Relaxed structures from a DFT study of Cu substituting for Al at the Σ5 (310)[001] symmetric tilt grain boundary in CsCl-type RhAl

They can include metastable forms and reference structures, such as a clean host or a free molecule. Learned potentials proposed many of the starting structures, and made any amorphous part.

A slab (Al77CuRh78), relaxed in r2SCAN with the first 24 atoms held:
156
Lattice="8.9356 0 0 0 9.419 0 0 0 38.47" pbc="T T F"
Al 1.491 3.22 15.878
Al 4.47 3.22 15.878
Al 7.448 3.22 15.878
Rh 0.002 1.298 16.538
Rh 2.98 1.298 16.538
Rh 5.959 1.298 16.538
Al 1.491 6.065 16.52
Al 4.47 6.065 16.52
Al 7.448 6.065 16.52
Rh 0.002 4.334 17.822
Rh 2.98 4.334 17.822
Rh 5.959 4.334 17.822
Al 1.491 8.882 17.813
Al 4.47 8.882 17.813
Al 7.448 8.882 17.813
Rh 0.002 1.294 19.109
Rh 2.98 1.294 19.109
Rh 5.959 1.294 19.109
Al 1.491 6.041 19.126
Al 4.47 6.041 19.126
Al 7.448 6.041 19.126
Al 1.491 3.213 19.758
Al 4.47 3.213 19.758
Al 7.448 3.213 19.758
Al 1.492 3.186 6.508
Al 4.47 3.186 6.508
Al 7.449 3.186 6.508
Rh 0.002 1.375 7.343
Rh 2.98 1.375 7.343
Rh 5.959 1.375 7.343
Al 1.491 8.891 8.116
Al 4.469 8.891 8.116
Al 7.448 8.891 8.116
Rh 0.003 4.238 8.201
Rh 2.981 4.238 8.201
Rh 5.96 4.238 8.201
Al 1.491 2.374 9.123
Al 4.47 2.374 9.123
Al 7.448 2.374 9.123
Rh 0.001 7.111 9.136
Rh 2.979 7.111 9.136
Rh 5.958 7.111 9.136
Al 1.491 5.228 9.984
Al 4.47 5.228 9.984
Al 7.448 5.228 9.984
Rh 0.001 0.484 10.09
Rh 2.98 0.484 10.09
Rh 5.958 0.484 10.091
Al 1.491 7.982 10.947
Al 4.469 7.982 10.947
Al 7.448 7.982 10.947
Rh 0.002 3.311 11.011
Rh 2.981 3.311 11.011
Rh 5.959 3.311 11.011
Al 1.491 1.413 11.941
Al 4.469 1.413 11.941
Al 7.448 1.413 11.941
Rh 0.002 6.096 11.979
Rh 2.98 6.096 11.979
Rh 5.959 6.096 11.979
Al 1.491 4.204 12.873
Al 4.469 4.204 12.873
Al 7.448 4.204 12.873
Rh 0.001 8.923 12.862
Rh 2.98 8.923 12.862
Rh 5.958 8.923 12.862
Rh 0.001 2.344 13.82
Rh 2.98 2.344 13.82
Rh 5.958 2.344 13.82
Al 1.491 7.048 13.834
Al 4.469 7.048 13.834
Al 7.448 7.048 13.834
Al 1.491 0.436 14.751
Al 4.469 0.436 14.752
Al 7.448 0.436 14.751
Rh 0.002 5.09 14.783
Rh 2.98 5.09 14.783
Rh 5.959 5.09 14.783
Rh 0.002 7.951 15.736
Rh 2.981 7.951 15.736
Rh 5.959 7.951 15.736
Rh 0.001 7.934 19.902
Rh 2.98 7.934 19.902
Rh 5.958 7.934 19.902
Al 1.491 0.421 20.874
Al 4.469 0.421 20.873
Al 7.448 0.421 20.874
Rh 0.001 5.079 20.884
Rh 2.98 5.079 20.884
Rh 5.958 5.079 20.886
Rh 0.001 2.324 21.833
Rh 2.98 2.324 21.833
Rh 5.958 2.324 21.835
Al 1.491 7.028 21.795
Al 4.471 7.028 21.796
Al 7.447 7.028 21.796
Al 1.491 4.176 22.771
Al 4.469 4.176 22.773
Al 7.449 4.176 22.773
Rh 0.001 8.909 22.776
Rh 2.981 8.909 22.775
Rh 5.959 8.909 22.777
Al 1.491 1.392 23.689
Al 4.468 1.393 23.688
Al 7.449 1.393 23.688
Rh 0.002 6.085 23.695
Rh 2.981 6.085 23.695
Rh 5.959 6.084 23.701
Al 1.491 7.98 24.646
Al 4.469 7.978 24.648
Al 7.448 7.977 24.648
Rh 0.004 3.263 24.654
Rh 2.979 3.263 24.654
Rh 5.959 3.266 24.658
Rh 0.001 0.462 25.579
Rh 2.98 0.462 25.579
Rh 5.958 0.463 25.585
Al 4.461 5.147 25.613
Al 7.457 5.147 25.613
Al 1.491 5.152 25.601
Rh 5.958 7.049 26.514
Rh 0.004 7.055 26.513
Rh 2.978 7.055 26.512
Al 1.491 2.338 26.59
Al 4.469 2.338 26.567
Al 7.449 2.338 26.567
Rh 0.005 4.206 27.448
Rh 2.977 4.206 27.448
Rh 5.959 4.204 27.457
Al 1.491 8.972 27.469
Al 4.472 8.973 27.47
Al 7.446 8.972 27.47
Al 1.491 6.083 28.404
Al 4.462 6.102 28.412
Al 7.455 6.103 28.412
Rh 3.007 1.421 28.463
Rh 8.911 1.421 28.463
Rh 5.959 1.458 28.504
Rh 0.007 8.027 29.263
Rh 2.974 8.027 29.263
Rh 5.958 8.016 29.263
Al 4.415 3.335 29.457
Al 7.502 3.334 29.458
Cu 1.491 3.222 29.558
Rh 5.958 5.209 30.19
Rh 0.011 5.255 30.199
Rh 2.97 5.255 30.199
Al 4.472 0.421 30.313
Al 7.446 0.421 30.313
Al 1.491 0.513 30.317
Al 1.491 7.012 31.184
Al 4.459 6.967 31.195
Al 7.458 6.967 31.195
Rh 0.006 8.806 31.953
Rh 2.976 8.805 31.953
Rh 5.959 8.77 31.957

A slab (Al77CuRh78), relaxed in r2SCAN with the first 24 atoms held:
156
Lattice="8.9356 0 0 0 9.419 0 0 0 38.47" pbc="T T F"
Al 1.491 3.22 15.878
Al 4.47 3.22 15.878
Al 7.448 3.22 15.878
Rh 0.002 1.298 16.538
Rh 2.98 1.298 16.538
Rh 5.959 1.298 16.538
Al 1.491 6.065 16.52
Al 4.47 6.065 16.52
Al 7.448 6.065 16.52
Rh 0.002 4.334 17.822
Rh 2.98 4.334 17.822
Rh 5.959 4.334 17.822
Al 1.491 8.882 17.813
Al 4.47 8.882 17.813
Al 7.448 8.882 17.813
Rh 0.002 1.294 19.109
Rh 2.98 1.294 19.109
Rh 5.959 1.294 19.109
Al 1.491 6.041 19.126
Al 4.47 6.041 19.126
Al 7.448 6.041 19.126
Al 1.491 3.213 19.758
Al 4.47 3.213 19.758
Al 7.448 3.213 19.758
Al 1.492 3.184 6.507
Al 4.47 3.184 6.507
Al 7.449 3.184 6.507
Rh 0.002 1.374 7.342
Rh 2.981 1.374 7.342
Rh 5.959 1.374 7.342
Al 1.491 8.889 8.114
Al 4.469 8.889 8.114
Al 7.448 8.889 8.114
Rh 0.003 4.237 8.2
Rh 2.981 4.237 8.2
Rh 5.96 4.237 8.2
Al 1.491 2.373 9.122
Al 4.47 2.373 9.122
Al 7.448 2.373 9.122
Rh 0.001 7.109 9.135
Rh 2.979 7.109 9.135
Rh 5.958 7.109 9.135
Al 1.491 5.227 9.983
Al 4.47 5.227 9.983
Al 7.448 5.227 9.983
Rh 0.001 0.483 10.089
Rh 2.98 0.483 10.089
Rh 5.958 0.483 10.089
Al 1.491 7.981 10.947
Al 4.469 7.981 10.947
Al 7.448 7.981 10.947
Rh 0.002 3.31 11.01
Rh 2.981 3.31 11.01
Rh 5.959 3.31 11.011
Al 1.491 1.412 11.94
Al 4.469 1.412 11.94
Al 7.448 1.412 11.94
Rh 0.002 6.096 11.978
Rh 2.98 6.096 11.978
Rh 5.959 6.096 11.978
Al 1.491 4.203 12.873
Al 4.469 4.203 12.873
Al 7.448 4.203 12.873
Rh 0.001 8.922 12.862
Rh 2.98 8.922 12.862
Rh 5.958 8.922 12.862
Rh 0.001 2.344 13.82
Rh 2.98 2.344 13.82
Rh 5.958 2.344 13.82
Al 1.491 7.048 13.834
Al 4.469 7.048 13.834
Al 7.448 7.048 13.834
Al 1.491 0.436 14.751
Al 4.469 0.436 14.751
Al 7.448 0.436 14.751
Rh 0.002 5.09 14.783
Rh 2.98 5.09 14.783
Rh 5.959 5.09 14.783
Rh 0.002 7.951 15.736
Rh 2.981 7.951 15.736
Rh 5.959 7.951 15.736
Rh 0 7.935 19.902
Rh 2.98 7.935 19.902
Rh 5.958 7.935 19.902
Al 1.491 0.422 20.874
Al 4.469 0.422 20.874
Al 7.448 0.422 20.875
Rh 0.001 5.079 20.885
Rh 2.98 5.079 20.885
Rh 5.958 5.079 20.886
Rh 0.001 2.324 21.836
Rh 2.98 2.324 21.836
Rh 5.958 2.324 21.838
Al 1.491 7.03 21.794
Al 4.47 7.029 21.795
Al 7.447 7.029 21.795
Al 1.491 4.176 22.772
Al 4.47 4.176 22.773
Al 7.447 4.176 22.773
Rh 0.001 8.91 22.777
Rh 2.981 8.91 22.777
Rh 5.959 8.91 22.779
Al 1.49 1.392 23.692
Al 4.469 1.392 23.694
Al 7.447 1.392 23.694
Rh 0.002 6.087 23.694
Rh 2.98 6.087 23.694
Rh 5.959 6.086 23.698
Al 1.491 7.982 24.65
Rh 0.001 3.265 24.658
Rh 2.98 3.265 24.658
Rh 5.959 3.264 24.663
Al 4.469 7.979 24.651
Al 7.448 7.979 24.651
Rh 0.002 0.458 25.586
Rh 2.979 0.457 25.585
Rh 5.958 0.459 25.594
Al 1.49 5.156 25.597
Al 4.466 5.156 25.602
Al 7.45 5.156 25.602
Rh 0.004 7.053 26.512
Rh 2.977 7.053 26.512
Rh 5.958 7.05 26.52
Al 1.491 2.335 26.572
Al 4.472 2.332 26.576
Al 7.444 2.332 26.576
Rh 0.004 4.212 27.445
Rh 2.977 4.212 27.445
Rh 5.958 4.213 27.451
Al 1.491 8.982 27.507
Al 4.464 8.963 27.486
Al 7.452 8.963 27.485
Al 1.49 6.101 28.41
Al 4.455 6.123 28.419
Al 7.461 6.123 28.419
Rh 5.958 1.445 28.517
Rh 3.006 1.453 28.457
Rh 8.911 1.453 28.456
Rh 0.013 8.015 29.282
Rh 2.968 8.015 29.282
Rh 5.958 8.026 29.282
Al 1.49 3.247 29.518
Al 4.466 3.319 29.459
Al 7.45 3.319 29.459
Rh 0.006 5.188 30.186
Rh 2.973 5.188 30.186
Rh 5.957 5.215 30.187
Al 4.407 0.407 30.327
Al 7.511 0.407 30.328
Cu 1.49 0.563 30.362
Al 4.467 6.94 31.221
Al 7.449 6.94 31.221
Al 1.49 6.954 31.186
Rh 5.959 8.789 31.949
Rh 3.002 8.692 31.982
Rh 8.914 8.692 31.983

A slab (Al77CuRh78), relaxed in r2SCAN with the first 24 atoms held:
156
Lattice="8.9356 0 0 0 9.419 0 0 0 38.47" pbc="T T F"
Al 1.491 3.22 15.878
Al 4.47 3.22 15.878
Al 7.448 3.22 15.878
Rh 0.002 1.298 16.538
Rh 2.98 1.298 16.538
Rh 5.959 1.298 16.538
Al 1.491 6.065 16.52
Al 4.47 6.065 16.52
Al 7.448 6.065 16.52
Rh 0.002 4.334 17.822
Rh 2.98 4.334 17.822
Rh 5.959 4.334 17.822
Al 1.491 8.882 17.813
Al 4.47 8.882 17.813
Al 7.448 8.882 17.813
Rh 0.002 1.294 19.109
Rh 2.98 1.294 19.109
Rh 5.959 1.294 19.109
Al 1.491 6.041 19.126
Al 4.47 6.041 19.126
Al 7.448 6.041 19.126
Al 1.491 3.213 19.758
Al 4.47 3.213 19.758
Al 7.448 3.213 19.758
Al 4.471 3.185 6.523
Al 7.446 3.186 6.523
Al 1.491 3.148 6.625
Rh 3.018 1.351 7.353
Rh 5.958 1.374 7.354
Rh 8.899 1.351 7.353
Al 4.475 8.882 8.13
Al 7.442 8.882 8.13
Rh 5.958 4.242 8.213
Rh 3.011 4.251 8.216
Rh 8.907 4.252 8.216
Al 1.491 8.926 8.173
Cu 1.491 2.37 9.143
Al 4.449 2.373 9.136
Al 7.469 2.374 9.136
Rh 2.982 7.093 9.133
Rh 5.958 7.099 9.139
Rh 8.935 7.093 9.133
Al 1.491 5.188 9.986
Al 4.471 5.222 10.003
Al 7.446 5.222 10.002
Rh 2.992 0.47 10.097
Rh 5.959 0.48 10.096
Rh 8.926 0.47 10.098
Al 1.491 7.982 10.947
Al 4.463 7.988 10.947
Al 7.454 7.988 10.947
Rh 2.992 3.317 11.028
Rh 5.959 3.307 11.017
Rh 8.926 3.317 11.028
Al 1.491 1.425 11.911
Al 4.466 1.413 11.944
Al 7.451 1.413 11.944
Rh 0.004 6.106 11.982
Rh 2.978 6.106 11.982
Rh 5.959 6.102 11.982
Al 1.491 4.202 12.872
Al 4.465 4.203 12.871
Al 7.452 4.203 12.871
Rh 0.003 8.926 12.871
Rh 2.978 8.925 12.871
Rh 5.959 8.924 12.868
Rh 0.004 2.344 13.826
Rh 2.978 2.344 13.826
Rh 5.959 2.344 13.824
Al 4.468 7.05 13.835
Al 7.45 7.05 13.835
Al 1.491 7.052 13.837
Al 1.491 0.439 14.749
Al 4.468 0.438 14.751
Al 7.449 0.438 14.751
Rh 0.002 5.091 14.784
Rh 2.98 5.092 14.784
Rh 5.958 5.091 14.782
Rh 0.001 7.952 15.741
Rh 2.981 7.952 15.741
Rh 5.959 7.952 15.74
Rh 0.001 7.935 19.903
Rh 2.979 7.935 19.903
Rh 5.958 7.935 19.902
Al 1.49 0.422 20.874
Al 4.469 0.422 20.873
Al 7.448 0.422 20.873
Rh 0.001 5.081 20.886
Rh 2.98 5.081 20.886
Rh 5.958 5.08 20.886
Rh 0 2.325 21.837
Rh 2.979 2.325 21.837
Rh 5.957 2.324 21.837
Al 1.49 7.03 21.794
Al 4.468 7.03 21.794
Al 7.447 7.03 21.794
Al 1.49 4.177 22.771
Al 4.468 4.177 22.771
Al 7.447 4.177 22.771
Rh 0.001 8.912 22.78
Rh 2.979 8.912 22.78
Rh 5.958 8.912 22.78
Al 1.49 1.394 23.689
Al 4.468 1.394 23.689
Al 7.447 1.394 23.689
Rh 0.001 6.088 23.697
Rh 2.979 6.088 23.697
Rh 5.958 6.088 23.696
Al 1.49 7.981 24.648
Al 4.468 7.981 24.647
Al 7.447 7.981 24.648
Rh 0.001 3.266 24.66
Rh 2.979 3.266 24.66
Rh 5.958 3.266 24.66
Rh 0 0.464 25.594
Rh 2.978 0.464 25.594
Rh 5.957 0.464 25.594
Al 1.489 5.157 25.596
Al 4.468 5.157 25.596
Al 7.447 5.157 25.596
Rh 0 7.054 26.516
Rh 2.978 7.054 26.516
Rh 5.957 7.054 26.516
Al 1.489 2.335 26.574
Al 4.468 2.335 26.574
Al 7.446 2.335 26.574
Rh 0 4.21 27.449
Rh 2.978 4.21 27.449
Rh 5.957 4.21 27.449
Al 1.489 8.975 27.479
Al 4.468 8.975 27.478
Al 7.446 8.975 27.478
Al 1.489 6.11 28.408
Al 4.467 6.11 28.408
Al 7.446 6.11 28.408
Rh 0 1.455 28.51
Rh 2.979 1.455 28.51
Rh 5.957 1.454 28.509
Rh 0 8.025 29.271
Rh 2.978 8.025 29.271
Rh 5.957 8.025 29.271
Al 1.489 3.335 29.481
Al 4.467 3.335 29.481
Al 7.446 3.335 29.481
Rh 2.977 5.228 30.189
Rh 5.956 5.228 30.189
Rh 8.935 5.228 30.189
Al 1.489 0.418 30.341
Al 4.467 0.418 30.34
Al 7.446 0.418 30.341
Al 1.488 6.968 31.214
Al 4.467 6.968 31.214
Al 7.446 6.967 31.214
Rh -0.001 8.773 31.978
Rh 2.978 8.773 31.978
Rh 5.957 8.773 31.978
